Relaxed structures from a DFT study of Si at the (21-31) twin boundary in hcp Ru

They can include metastable forms and reference structures, such as a clean host or a free molecule. Learned potentials proposed many of the starting structures, and made any amorphous part.

A periodic cell (Ru167Si), relaxed in r2SCAN with the first 24 atoms held:
168
Lattice="8.6692 6.1701 0 -6.474 6.1701 0 0 0 24.8674" pbc="T T T"
Ru -2.416 6.273 0.571
Ru 2.632 6.273 0.571
Ru 7.68 6.273 0.571
Ru -1.919 2.56 0.914
Ru 3.129 2.56 0.914
Ru 1.702 8.73 0.914
Ru -0.534 4.715 1.592
Ru 4.514 4.715 1.592
Ru 3.087 10.885 1.592
Ru 0.551 2.303 1.689
Ru -0.875 8.473 1.689
Ru 4.173 8.473 1.689
Ru -2.361 2.955 23.524
Ru 2.687 2.955 23.524
Ru -3.431 5.287 23.465
Ru 1.617 5.287 23.465
Ru 6.665 5.287 23.465
Ru 1.261 9.125 23.524
Ru 0.234 3.251 24.295
Ru -1.192 9.421 24.295
Ru 3.856 9.421 24.295
Ru -5.105 6.892 24.648
Ru -0.057 6.892 24.648
Ru 4.99 6.892 24.648
Ru -3.018 4.411 2.405
Ru 2.03 4.411 2.407
Ru 0.603 10.581 2.407
Ru -4.118 6.793 2.516
Ru 0.93 6.792 2.517
Ru 5.978 6.792 2.516
Ru -0.163 0.36 3.265
Ru -1.59 6.532 3.266
Ru 3.458 6.531 3.265
Ru -1.248 2.756 3.48
Ru 3.8 2.757 3.483
Ru 2.373 8.926 3.482
Ru 1.271 2.463 4.165
Ru -0.156 8.634 4.167
Ru 4.892 8.632 4.165
Ru -4.868 4.867 4.262
Ru 0.18 4.866 4.261
Ru 5.227 4.867 4.265
Ru -2.346 4.577 4.998
Ru 2.702 4.577 5.005
Ru 1.275 10.747 5
Ru -3.411 6.975 5.147
Ru 1.636 6.975 5.144
Ru 6.683 6.973 5.142
Ru 0.535 0.512 5.863
Ru -0.891 6.683 5.867
Ru 4.157 6.682 5.867
Ru -0.541 2.933 6.024
Ru -1.966 9.104 6.034
Ru 3.079 9.104 6.029
Ru 1.992 2.622 6.746
Ru 0.56 8.792 6.744
Ru 5.61 8.791 6.741
Ru -4.145 5.041 6.887
Ru 0.907 5.041 6.895
Ru 5.952 5.039 6.892
Ru -1.624 4.76 7.633
Ru 3.43 4.755 7.646
Ru 2.001 10.924 7.642
Ru 2.371 7.149 7.769
Ru 7.419 7.146 7.765
Ru -2.675 7.155 7.778
Ru 4.889 6.848 8.491
Ru -5.207 6.852 8.482
Ru -0.164 6.861 8.492
Ru 0.178 3.102 8.588
Ru -1.252 9.275 8.618
Ru 3.799 9.267 8.605
Ru -2.32 2.811 9.29
Ru 2.729 2.809 9.32
Ru 1.298 8.974 9.299
Ru -3.456 5.189 9.535
Ru 1.59 5.189 9.527
Ru 6.633 5.177 9.554
Ru -0.944 4.918 10.254
Ru 4.093 4.894 10.305
Ru 2.68 11.069 10.266
Ru -0.553 1.11 10.353
Ru -1.992 7.306 10.396
Ru 3.074 7.281 10.373
Ru -4.492 7.05 11.036
Ru 0.566 7.063 11.037
Ru 5.62 7.068 11.036
Ru 0.877 3.227 11.059
Ru -0.528 9.377 11.133
Ru 4.551 9.397 11.088
Ru -1.65 2.921 11.87
Ru 1.959 9.092 11.861
Ru 3.258 2.947 11.984
Ru -2.793 5.441 12.208
Ru 7.301 5.461 12.214
Ru 2.229 5.47 12.286
Ru -5.48 6.049 13
Ru -0.415 6.049 13.013
Ru 4.603 6.076 12.999
Ru 0.552 3.596 13.34
Ru -0.95 9.834 13.365
Ru 4.132 9.78 13.351
Ru -0.874 1.458 14.027
Ru -2.273 7.608 14.04
Ru 2.74 7.64 14.032
Ru -1.949 3.879 14.116
Ru 1.646 10.039 14.116
Si 3.084 3.893 14.195
Ru 1.621 1.757 14.827
Ru 0.179 7.93 14.825
Ru 5.235 7.936 14.827
Ru -3.759 5.548 14.938
Ru 1.286 5.555 14.93
Ru 6.333 5.565 14.946
Ru -1.24 5.797 15.704
Ru 3.816 5.847 15.698
Ru 2.381 11.993 15.68
Ru -0.162 3.409 15.905
Ru -1.582 9.57 15.892
Ru 3.442 9.595 15.909
Ru -2.684 3.715 16.586
Ru 2.353 3.696 16.591
Ru 0.936 9.884 16.596
Ru -3.018 7.472 16.677
Ru 2.023 7.481 16.688
Ru 7.076 7.479 16.69
Ru 0.935 1.599 17.419
Ru -0.494 7.762 17.428
Ru 4.542 7.758 17.414
Ru -4.483 5.37 17.572
Ru 0.563 5.369 17.573
Ru 5.617 5.367 17.57
Ru -1.959 5.664 18.287
Ru 3.094 5.659 18.276
Ru 1.663 11.83 18.29
Ru 4.168 3.238 18.448
Ru -0.88 3.243 18.452
Ru 2.744 9.412 18.456
Ru -3.413 3.551 19.165
Ru 1.643 3.555 19.153
Ru 0.208 9.722 19.165
Ru -3.755 7.305 19.315
Ru 1.294 7.302 19.315
Ru 6.338 7.305 19.31
Ru 0.188 1.42 20.064
Ru -1.236 7.589 20.063
Ru 3.812 7.59 20.066
Ru -5.229 5.196 20.191
Ru -0.181 5.196 20.189
Ru 4.864 5.196 20.19
Ru -2.697 5.491 20.912
Ru 2.349 5.491 20.911
Ru 7.397 5.493 20.909
Ru -1.612 3.073 21.029
Ru 3.436 3.075 21.03
Ru 2.01 9.244 21.032
Ru 0.885 3.372 21.714
Ru -0.541 9.542 21.716
Ru 4.508 9.539 21.714
Ru -4.453 7.161 21.965
Ru 0.594 7.161 21.965
Ru 5.643 7.161 21.967
Ru -0.496 1.278 22.694
Ru -1.923 7.446 22.694
Ru 3.125 7.447 22.695
Ru -0.886 5.06 22.794
Ru 4.163 5.06 22.795
Ru 2.736 11.23 22.794

A periodic cell (Ru167Si), relaxed in r2SCAN with the first 24 atoms held:
168
Lattice="8.6692 6.1701 0 -6.474 6.1701 0 0 0 24.8674" pbc="T T T"
Ru -2.416 6.273 0.571
Ru 2.632 6.273 0.571
Ru 7.68 6.273 0.571
Ru -1.919 2.56 0.914
Ru 3.129 2.56 0.914
Ru 1.702 8.73 0.914
Ru -0.534 4.715 1.592
Ru 4.514 4.715 1.592
Ru 3.087 10.885 1.592
Ru 0.551 2.303 1.689
Ru -0.875 8.473 1.689
Ru 4.173 8.473 1.689
Ru -2.361 2.955 23.524
Ru 2.687 2.955 23.524
Ru -3.431 5.287 23.465
Ru 1.617 5.287 23.465
Ru 6.665 5.287 23.465
Ru 1.261 9.125 23.524
Ru 0.234 3.251 24.295
Ru -1.192 9.421 24.295
Ru 3.856 9.421 24.295
Ru -5.105 6.892 24.648
Ru -0.057 6.892 24.648
Ru 4.99 6.892 24.648
Ru -3.015 4.41 2.405
Ru 2.033 4.41 2.404
Ru 0.606 10.582 2.405
Ru -4.114 6.794 2.514
Ru 0.934 6.791 2.514
Ru 5.982 6.792 2.514
Ru -0.159 0.359 3.263
Ru -1.583 6.528 3.261
Ru 3.465 6.53 3.264
Ru -1.242 2.753 3.48
Ru 3.806 2.753 3.48
Ru 2.379 8.925 3.48
Ru 1.281 2.462 4.17
Ru -0.148 8.63 4.165
Ru 4.899 8.627 4.166
Ru -4.858 4.864 4.263
Ru 0.191 4.864 4.258
Ru 5.237 4.862 4.261
Ru -2.336 4.575 5
Ru 2.716 4.572 5.003
Ru 1.287 10.744 4.997
Ru -3.399 6.972 5.143
Ru 1.642 6.976 5.146
Ru 6.696 6.97 5.141
Ru 0.552 0.51 5.868
Ru -0.873 6.675 5.862
Ru 4.17 6.67 5.87
Ru -0.528 2.928 6.029
Ru -1.95 9.097 6.027
Ru 3.095 9.099 6.024
Ru 2.005 2.627 6.737
Ru 0.577 8.787 6.737
Ru 5.625 8.788 6.738
Ru -4.127 5.039 6.887
Ru 0.915 5.036 6.885
Ru 5.973 5.03 6.886
Ru -1.602 4.751 7.635
Ru 3.435 4.754 7.624
Ru 2.031 10.933 7.642
Ru -2.646 7.138 7.781
Ru 2.389 7.144 7.764
Ru 7.434 7.143 7.764
Ru -5.204 6.838 8.491
Ru 4.905 6.842 8.483
Ru -0.15 6.853 8.482
Ru 0.185 3.111 8.614
Ru -1.226 9.252 8.606
Ru 3.824 9.265 8.602
Si 2.774 2.825 9.17
Ru -2.303 2.801 9.287
Ru 1.334 8.967 9.284
Ru -3.432 5.178 9.542
Ru 1.616 5.173 9.545
Ru 6.661 5.178 9.534
Ru -0.901 4.877 10.264
Ru 4.147 4.917 10.297
Ru 2.704 11.062 10.274
Ru -0.538 1.105 10.37
Ru -1.936 7.271 10.353
Ru 3.091 7.291 10.366
Ru 0.594 7.047 11.025
Ru 5.624 7.045 11.023
Ru -4.452 7.09 11.008
Ru 0.989 3.193 11.086
Ru -0.467 9.384 11.092
Ru 4.571 9.39 11.094
Ru 3.41 2.944 11.79
Ru -1.647 2.919 11.853
Ru 1.968 9.09 11.861
Ru -2.802 5.451 12.216
Ru 2.244 5.458 12.224
Ru 7.3 5.453 12.213
Ru -5.476 6.073 12.978
Ru -0.446 6.084 12.996
Ru 4.607 6.065 13.011
Ru 0.458 3.644 13.336
Ru -0.933 9.78 13.344
Ru 4.108 9.788 13.349
Ru -0.891 1.459 14.015
Ru -2.325 7.627 14.02
Ru 2.729 7.63 14.028
Ru -1.999 3.865 14.117
Ru 3.058 3.854 14.089
Ru 1.636 10.042 14.118
Ru 1.583 1.765 14.824
Ru 0.16 7.936 14.833
Ru 5.207 7.933 14.835
Ru -3.796 5.555 14.943
Ru 1.256 5.553 14.936
Ru 6.306 5.554 14.945
Ru -1.276 5.814 15.688
Ru 3.771 5.805 15.686
Ru 2.349 11.983 15.688
Ru -0.187 3.416 15.898
Ru -1.618 9.586 15.899
Ru 3.434 9.588 15.91
Ru -2.706 3.714 16.594
Ru 2.337 3.714 16.584
Ru 0.912 9.883 16.592
Ru -3.044 7.478 16.687
Ru 2.004 7.477 16.688
Ru 7.053 7.478 16.689
Ru 0.907 1.6 17.421
Ru -0.521 7.77 17.423
Ru 4.528 7.766 17.424
Ru -4.503 5.373 17.57
Ru 0.545 5.371 17.567
Ru 5.591 5.371 17.567
Ru -1.976 5.662 18.288
Ru 3.07 5.661 18.288
Ru 1.645 11.832 18.289
Ru -0.898 3.243 18.455
Ru 4.149 3.242 18.452
Ru 2.723 9.412 18.454
Ru -3.429 3.553 19.166
Ru 1.619 3.554 19.163
Ru 0.192 9.724 19.165
Ru -3.772 7.306 19.313
Ru 1.276 7.306 19.313
Ru 6.324 7.306 19.313
Ru 0.178 1.42 20.065
Ru -1.249 7.591 20.065
Ru 3.798 7.591 20.065
Ru -5.242 5.198 20.193
Ru -0.195 5.198 20.191
Ru 4.853 5.198 20.192
Ru -2.709 5.492 20.911
Ru 2.338 5.493 20.911
Ru 7.386 5.493 20.91
Ru -1.621 3.075 21.029
Ru 3.426 3.076 21.029
Ru 2 9.246 21.031
Ru 0.878 3.372 21.715
Ru -0.548 9.541 21.716
Ru 4.5 9.542 21.716
Ru -4.46 7.162 21.967
Ru 0.587 7.162 21.967
Ru 5.635 7.161 21.967
Ru -0.502 1.278 22.695
Ru -1.928 7.447 22.695
Ru 3.12 7.447 22.695
Ru -0.89 5.06 22.794
Ru 4.158 5.06 22.794
Ru 2.732 11.231 22.794

A slab (Ru168Si, net moment 7.3 μB), relaxed in r2SCAN with the first 24 atoms held:
169
Lattice="8.6692 6.1701 0 -6.474 6.1701 0 0 0 36.56" pbc="T T F"
Ru -3.426 5.297 16.71
Ru 1.621 5.297 16.71
Ru 6.669 5.297 16.71
Ru -2.357 2.965 16.772
Ru 2.691 2.965 16.772
Ru 1.265 9.135 16.772
Ru 0.242 3.263 17.549
Ru -1.184 9.433 17.549
Ru 3.864 9.433 17.549
Ru -5.107 6.9 17.895
Ru -0.059 6.9 17.895
Ru 4.989 6.9 17.895
Ru -2.416 6.271 18.692
Ru 2.632 6.271 18.692
Ru 7.679 6.271 18.692
Ru -1.924 2.556 19.03
Ru 3.123 2.556 19.03
Ru 1.697 8.726 19.03
Ru -0.541 4.71 19.712
Ru 4.506 4.71 19.712
Ru 3.08 10.88 19.712
Ru 0.541 2.297 19.809
Ru -0.885 8.467 19.809
Ru 4.162 8.467 19.809
Si 1.974 5.706 5.984
Ru 4.445 5.993 6.428
Ru -5.609 5.994 6.489
Ru -0.477 6.014 6.462
Ru 0.56 3.572 6.581
Ru -0.875 9.74 6.618
Ru 4.208 9.762 6.618
Ru -1.923 3.94 7.243
Ru 3.097 3.883 7.253
Ru 1.698 10.118 7.258
Ru -0.899 1.53 7.417
Ru -2.3 7.674 7.428
Ru 2.693 7.705 7.372
Ru 1.64 1.761 8.099
Ru 0.201 7.942 8.13
Ru 5.247 7.907 8.084
Ru -3.785 5.569 8.196
Ru 6.328 5.558 8.198
Ru 1.251 5.565 8.297
Ru -1.264 5.817 8.944
Ru 3.8 5.819 8.921
Ru 2.357 11.987 8.943
Ru -0.163 3.42 9.074
Ru -1.583 9.576 9.101
Ru 3.465 9.59 9.093
Ru -2.692 3.727 9.806
Ru 2.351 3.721 9.823
Ru 0.926 9.896 9.816
Ru -3.035 7.483 9.975
Ru 2.014 7.491 9.974
Ru 7.049 7.482 9.968
Ru 0.909 1.618 10.692
Ru -0.513 7.785 10.705
Ru 4.528 7.785 10.693
Ru -4.491 5.382 10.822
Ru 5.6 5.386 10.818
Ru 0.549 5.379 10.861
Ru -1.972 5.666 11.561
Ru 3.081 5.67 11.555
Ru 1.652 11.845 11.557
Ru -0.891 3.26 11.705
Ru 4.159 3.259 11.708
Ru 2.734 9.433 11.707
Ru -3.418 3.566 12.4
Ru 1.627 3.561 12.411
Ru 0.205 9.741 12.403
Ru -3.767 7.315 12.571
Ru 1.285 7.318 12.575
Ru 6.327 7.315 12.569
Ru 0.182 1.428 13.314
Ru -1.244 7.6 13.317
Ru 3.806 7.6 13.315
Ru -5.233 5.206 13.443
Ru -0.185 5.205 13.448
Ru 4.862 5.206 13.442
Ru -2.7 5.503 14.166
Ru 2.348 5.503 14.167
Ru 7.394 5.504 14.166
Ru -1.618 3.083 14.279
Ru 3.431 3.085 14.283
Ru 2.005 9.255 14.283
Ru 0.881 3.381 14.973
Ru -0.544 9.553 14.971
Ru 4.504 9.552 14.97
Ru -4.457 7.172 15.223
Ru 0.591 7.173 15.223
Ru 5.639 7.173 15.223
Ru -0.497 1.285 15.955
Ru 4.164 5.069 16.048
Ru -1.923 7.454 15.956
Ru 3.125 7.455 15.955
Ru 2.738 11.24 16.049
Ru -0.885 5.07 16.054
Ru -3.024 4.407 20.518
Ru 2.024 4.407 20.518
Ru 0.597 10.577 20.519
Ru -4.125 6.786 20.627
Ru 0.923 6.786 20.627
Ru 5.97 6.786 20.627
Ru -0.17 0.356 21.377
Ru -1.595 6.525 21.377
Ru 3.452 6.526 21.378
Ru -1.253 2.749 21.593
Ru 3.794 2.749 21.593
Ru 2.368 8.919 21.593
Ru 1.266 2.454 22.278
Ru -0.16 8.624 22.278
Ru 4.887 8.624 22.278
Ru -4.869 4.863 22.37
Ru 0.178 4.862 22.37
Ru 5.226 4.862 22.37
Ru -2.346 4.566 23.112
Ru 2.702 4.566 23.112
Ru 1.275 10.736 23.112
Ru -3.411 6.968 23.261
Ru 1.637 6.968 23.261
Ru 6.684 6.968 23.261
Ru 0.538 0.504 23.982
Ru -0.888 6.674 23.982
Ru 4.16 6.674 23.982
Ru -0.539 2.925 24.153
Ru -1.965 9.095 24.153
Ru 3.083 9.095 24.152
Ru 1.989 2.623 24.86
Ru 0.563 8.793 24.86
Ru 5.611 8.793 24.86
Ru -4.138 5.031 24.992
Ru 0.91 5.031 24.992
Ru 5.958 5.031 24.992
Ru -1.613 4.742 25.731
Ru 3.434 4.742 25.731
Ru 2.008 10.912 25.731
Ru -2.683 7.146 25.862
Ru 2.365 7.146 25.862
Ru 7.412 7.146 25.862
Ru -5.206 6.845 26.582
Ru -0.158 6.845 26.582
Ru 4.889 6.845 26.582
Ru 0.179 3.086 26.747
Ru -1.247 9.256 26.747
Ru 3.8 9.256 26.747
Ru -2.333 2.772 27.479
Ru 2.714 2.772 27.479
Ru 1.288 8.942 27.479
Ru -3.43 5.179 27.616
Ru 1.618 5.179 27.616
Ru 6.665 5.179 27.616
Ru -0.521 1.114 28.45
Ru -0.904 4.925 28.359
Ru 4.144 4.925 28.359
Ru -1.947 7.284 28.45
Ru 3.101 7.284 28.45
Ru 2.717 11.095 28.359
Ru -4.484 7.059 29.142
Ru 0.564 7.059 29.142
Ru 5.612 7.058 29.142
Ru 0.95 3.299 29.303
Ru -0.476 9.469 29.303
Ru 4.572 9.469 29.303
Ru -1.595 2.935 29.937
Ru 3.452 2.935 29.937
Ru 2.026 9.105 29.937
Ru -2.726 5.342 30.063
Ru 2.322 5.342 30.063
Ru 7.37 5.342 30.063

A slab (Ru167Si, net moment 6.9 μB), relaxed in r2SCAN with the first 24 atoms held:
168
Lattice="8.6692 6.1701 0 -6.474 6.1701 0 0 0 36.56" pbc="T T F"
Ru -3.426 5.297 16.71
Ru 1.621 5.297 16.71
Ru 6.669 5.297 16.71
Ru -2.357 2.965 16.772
Ru 2.691 2.965 16.772
Ru 1.265 9.135 16.772
Ru 0.242 3.263 17.549
Ru -1.184 9.433 17.549
Ru 3.864 9.433 17.549
Ru -5.107 6.9 17.895
Ru -0.059 6.9 17.895
Ru 4.989 6.9 17.895
Ru -2.416 6.271 18.692
Ru 2.632 6.271 18.692
Ru 7.679 6.271 18.692
Ru -1.924 2.556 19.03
Ru 3.123 2.556 19.03
Ru 1.697 8.726 19.03
Ru -0.541 4.71 19.712
Ru 4.506 4.71 19.712
Ru 3.08 10.88 19.712
Ru 0.541 2.297 19.809
Ru -0.885 8.467 19.809
Ru 4.162 8.467 19.809
Ru -5.607 5.982 6.497
Ru -0.56 5.982 6.497
Ru 4.488 5.982 6.497
Ru 0.576 3.576 6.624
Ru -0.851 9.746 6.624
Ru 4.197 9.746 6.624
Ru -1.929 3.941 7.256
Ru 3.119 3.941 7.256
Ru 1.692 10.111 7.256
Ru -0.891 1.531 7.42
Ru -2.317 7.701 7.42
Ru 2.73 7.701 7.421
Ru 1.646 1.753 8.11
Ru 0.22 7.923 8.11
Ru 5.267 7.923 8.11
Ru -3.785 5.565 8.199
Ru 1.263 5.565 8.198
Ru 6.31 5.565 8.199
Ru -1.262 5.819 8.944
Ru 3.785 5.819 8.944
Ru 2.359 11.989 8.944
Ru -0.165 3.411 9.081
Ru -1.591 9.581 9.081
Ru 3.457 9.581 9.081
Ru -2.7 3.725 9.815
Ru 2.347 3.725 9.815
Ru 0.921 9.895 9.815
Ru -3.04 7.487 9.979
Ru 2.008 7.487 9.979
Ru 7.055 7.487 9.979
Ru 0.909 1.616 10.703
Ru -0.517 7.786 10.702
Ru 4.53 7.786 10.702
Ru -4.491 5.386 10.828
Ru 0.556 5.386 10.828
Ru 5.604 5.386 10.828
Ru -1.967 5.671 11.559
Ru 3.081 5.671 11.559
Ru 1.655 11.841 11.559
Ru -0.89 3.261 11.707
Ru 4.158 3.261 11.707
Ru 2.732 9.431 11.707
Ru -3.419 3.569 12.402
Ru 1.629 3.568 12.402
Ru 0.202 9.739 12.402
Ru -3.765 7.316 12.572
Ru 1.283 7.316 12.572
Ru 6.331 7.316 12.572
Ru 0.184 1.429 13.315
Ru -1.242 7.599 13.315
Ru 3.806 7.599 13.315
Ru -5.232 5.206 13.444
Ru -0.184 5.205 13.444
Ru 4.863 5.205 13.444
Ru -2.7 5.505 14.168
Ru 2.348 5.504 14.168
Ru 7.395 5.505 14.168
Ru -1.617 3.084 14.281
Ru 3.431 3.084 14.281
Ru 2.004 9.254 14.281
Ru 0.882 3.382 14.972
Ru -0.545 9.553 14.972
Ru 4.503 9.553 14.972
Ru -4.456 7.173 15.224
Ru 0.592 7.173 15.223
Ru 5.639 7.173 15.223
Ru -0.496 1.285 15.957
Ru -0.884 5.07 16.049
Ru 4.163 5.07 16.049
Ru -1.922 7.455 15.956
Ru 3.125 7.455 15.957
Ru 2.737 11.239 16.049
Ru -3.023 4.407 20.518
Ru 2.024 4.406 20.521
Ru 0.596 10.577 20.518
Ru -4.126 6.785 20.628
Ru 0.923 6.786 20.631
Ru 5.971 6.786 20.627
Ru -0.17 0.355 21.378
Ru -1.596 6.525 21.38
Ru 3.453 6.526 21.378
Ru -1.253 2.749 21.593
Ru 3.794 2.748 21.594
Ru 2.369 8.919 21.593
Ru 1.266 2.455 22.279
Ru -0.158 8.625 22.279
Ru 4.888 8.623 22.277
Ru -4.869 4.86 22.372
Ru 0.179 4.862 22.377
Ru 5.227 4.862 22.371
Ru -2.347 4.567 23.113
Ru 2.703 4.568 23.106
Ru 1.278 10.735 23.11
Ru -3.412 6.969 23.262
Ru 1.637 6.969 23.262
Ru 6.684 6.967 23.261
Ru 0.539 0.504 23.981
Ru -0.888 6.677 23.981
Ru 4.158 6.674 23.985
Ru -0.543 2.925 24.148
Ru 3.085 9.098 24.149
Ru -1.961 9.098 24.151
Ru 1.988 2.625 24.86
Ru 0.568 8.787 24.865
Ru 5.609 8.794 24.86
Ru -4.139 5.029 24.993
Ru 0.91 5.034 24.983
Ru 5.963 5.027 24.992
Ru -1.618 4.744 25.729
Ru 3.439 4.739 25.732
Ru 2.014 10.905 25.733
Ru 2.372 7.137 25.888
Ru 7.411 7.14 25.858
Ru -2.684 7.15 25.87
Ru -5.203 6.848 26.582
Ru 4.895 6.845 26.581
Ru -0.168 6.85 26.601
Ru -1.248 9.251 26.748
Ru 0.178 3.091 26.751
Ru 3.797 9.245 26.758
Ru -2.333 2.776 27.473
Ru 2.712 2.771 27.472
Ru 1.281 8.936 27.491
Ru -3.432 5.184 27.618
Ru 1.595 5.165 27.55
Ru 6.682 5.175 27.607
Ru -0.924 4.929 28.339
Ru 4.168 4.925 28.347
Ru -0.514 1.115 28.446
Ru 2.715 11.095 28.36
Ru -1.952 7.295 28.464
Ru 3.117 7.296 28.48
Ru -4.478 7.057 29.147
Ru 5.627 7.07 29.128
Ru 0.575 7.033 29.169
Ru 0.894 3.256 29.298
Ru -0.489 9.483 29.302
Ru 4.577 9.467 29.301
Ru -1.609 2.923 29.943
Ru 3.438 2.968 29.934
Si 2.234 5.26 29.882
Ru 2.001 9.145 29.944
Ru -2.724 5.345 30.069
Ru 7.363 5.367 30.065

A slab (Ru167Si, net moment 7.8 μB), relaxed in r2SCAN with the first 24 atoms held:
168
Lattice="8.6692 6.1701 0 -6.474 6.1701 0 0 0 36.56" pbc="T T F"
Ru -3.426 5.297 16.71
Ru 1.621 5.297 16.71
Ru 6.669 5.297 16.71
Ru -2.357 2.965 16.772
Ru 2.691 2.965 16.772
Ru 1.265 9.135 16.772
Ru 0.242 3.263 17.549
Ru -1.184 9.433 17.549
Ru 3.864 9.433 17.549
Ru -5.107 6.9 17.895
Ru -0.059 6.9 17.895
Ru 4.989 6.9 17.895
Ru -2.416 6.271 18.692
Ru 2.632 6.271 18.692
Ru 7.679 6.271 18.692
Ru -1.924 2.556 19.03
Ru 3.123 2.556 19.03
Ru 1.697 8.726 19.03
Ru -0.541 4.71 19.712
Ru 4.506 4.71 19.712
Ru 3.08 10.88 19.712
Ru 0.541 2.297 19.809
Ru -0.885 8.467 19.809
Ru 4.162 8.467 19.809
Ru -5.607 5.982 6.497
Ru -0.56 5.982 6.497
Ru 4.488 5.982 6.497
Ru 0.576 3.576 6.624
Ru -0.851 9.746 6.624
Ru 4.197 9.746 6.624
Ru -1.929 3.941 7.256
Ru 3.119 3.941 7.256
Ru 1.692 10.111 7.256
Ru -0.891 1.531 7.42
Ru -2.317 7.701 7.42
Ru 2.73 7.701 7.42
Ru 1.646 1.753 8.11
Ru 0.22 7.923 8.11
Ru 5.267 7.923 8.11
Ru -3.785 5.565 8.199
Ru 1.263 5.565 8.198
Ru 6.31 5.565 8.199
Ru -1.262 5.819 8.944
Ru 3.785 5.819 8.944
Ru 2.359 11.989 8.944
Ru -0.165 3.411 9.081
Ru -1.591 9.581 9.081
Ru 3.457 9.581 9.081
Ru -2.7 3.725 9.815
Ru 2.347 3.725 9.815
Ru 0.921 9.895 9.815
Ru -3.04 7.487 9.979
Ru 2.008 7.487 9.979
Ru 7.055 7.487 9.979
Ru 0.909 1.616 10.702
Ru -0.517 7.786 10.702
Ru 4.53 7.786 10.702
Ru -4.491 5.386 10.828
Ru 0.556 5.386 10.828
Ru 5.604 5.386 10.828
Ru -1.967 5.671 11.559
Ru 3.081 5.671 11.559
Ru 1.655 11.841 11.559
Ru -0.89 3.261 11.707
Ru 4.158 3.261 11.707
Ru 2.732 9.431 11.707
Ru -3.419 3.569 12.402
Ru 1.629 3.568 12.402
Ru 0.202 9.738 12.402
Ru -3.765 7.316 12.572
Ru 1.283 7.316 12.572
Ru 6.331 7.316 12.572
Ru 0.184 1.429 13.315
Ru -1.242 7.599 13.315
Ru 3.806 7.599 13.315
Ru -5.232 5.205 13.444
Ru -0.185 5.205 13.444
Ru 4.863 5.206 13.444
Ru -2.7 5.505 14.168
Ru 2.348 5.504 14.168
Ru 7.395 5.505 14.168
Ru -1.617 3.084 14.281
Ru 3.43 3.084 14.281
Ru 2.004 9.254 14.281
Ru 0.881 3.383 14.972
Ru -0.545 9.553 14.972
Ru 4.503 9.553 14.972
Ru -4.456 7.173 15.224
Ru 0.592 7.173 15.223
Ru 5.639 7.173 15.223
Ru -0.496 1.285 15.956
Ru -0.884 5.07 16.049
Ru 4.163 5.07 16.049
Ru -1.922 7.455 15.956
Ru 3.125 7.455 15.956
Ru 2.737 11.24 16.049
Ru -3.025 4.407 20.518
Ru 2.024 4.406 20.517
Ru 0.597 10.577 20.519
Ru -4.125 6.786 20.629
Ru 0.923 6.785 20.627
Ru 5.971 6.785 20.627
Ru -0.169 0.355 21.38
Ru -1.596 6.525 21.377
Ru 3.452 6.526 21.378
Ru -1.254 2.749 21.593
Ru 3.795 2.747 21.594
Ru 2.369 8.92 21.593
Ru 1.267 2.452 22.282
Ru -0.16 8.624 22.278
Ru 4.888 8.623 22.279
Ru -4.869 4.861 22.371
Ru 0.177 4.862 22.369
Ru 5.226 4.862 22.37
Ru -2.346 4.566 23.112
Ru 2.702 4.566 23.105
Ru 1.275 10.736 23.114
Ru -3.41 6.968 23.263
Ru 1.636 6.97 23.262
Ru 6.684 6.968 23.262
Ru 0.538 0.504 23.982
Ru -0.888 6.67 23.983
Ru 4.162 6.679 23.979
Ru -0.539 2.924 24.152
Ru -1.961 9.091 24.15
Ru 3.083 9.097 24.153
Ru 1.986 2.619 24.856
Ru 0.565 8.796 24.864
Ru 5.608 8.793 24.861
Ru -4.138 5.033 24.998
Ru 0.912 5.029 24.986
Ru 5.957 5.03 24.991
Ru -1.611 4.741 25.738
Ru 3.437 4.739 25.723
Ru 2.004 10.907 25.73
Ru -2.675 7.142 25.872
Ru 2.361 7.146 25.867
Ru 7.418 7.145 25.862
Ru -5.199 6.848 26.605
Ru -0.153 6.845 26.578
Ru 4.893 6.846 26.586
Ru 0.176 3.083 26.747
Ru -1.241 9.259 26.744
Ru 3.796 9.255 26.747
Ru 2.709 2.791 27.412
Ru -2.338 2.769 27.479
Ru 1.293 8.939 27.487
Ru -3.436 5.176 27.624
Ru 1.614 5.193 27.586
Ru 6.666 5.171 27.625
Ru 4.138 4.933 28.303
Ru -0.533 1.108 28.449
Ru -0.897 4.916 28.357
Ru 2.729 11.102 28.371
Ru -1.943 7.298 28.488
Ru 3.105 7.273 28.459
Ru 0.563 7.055 29.144
Ru -4.508 7.058 29.153
Ru 5.619 7.055 29.152
Ru 0.971 3.337 29.314
Ru -0.477 9.459 29.313
Ru 4.568 9.456 29.302
Si 3.497 2.998 29.751
Ru -1.595 2.934 29.936
Ru 2.032 9.106 29.944
Ru -2.725 5.308 30.068
Ru 2.269 5.271 30.059
Ru 7.379 5.353 30.073
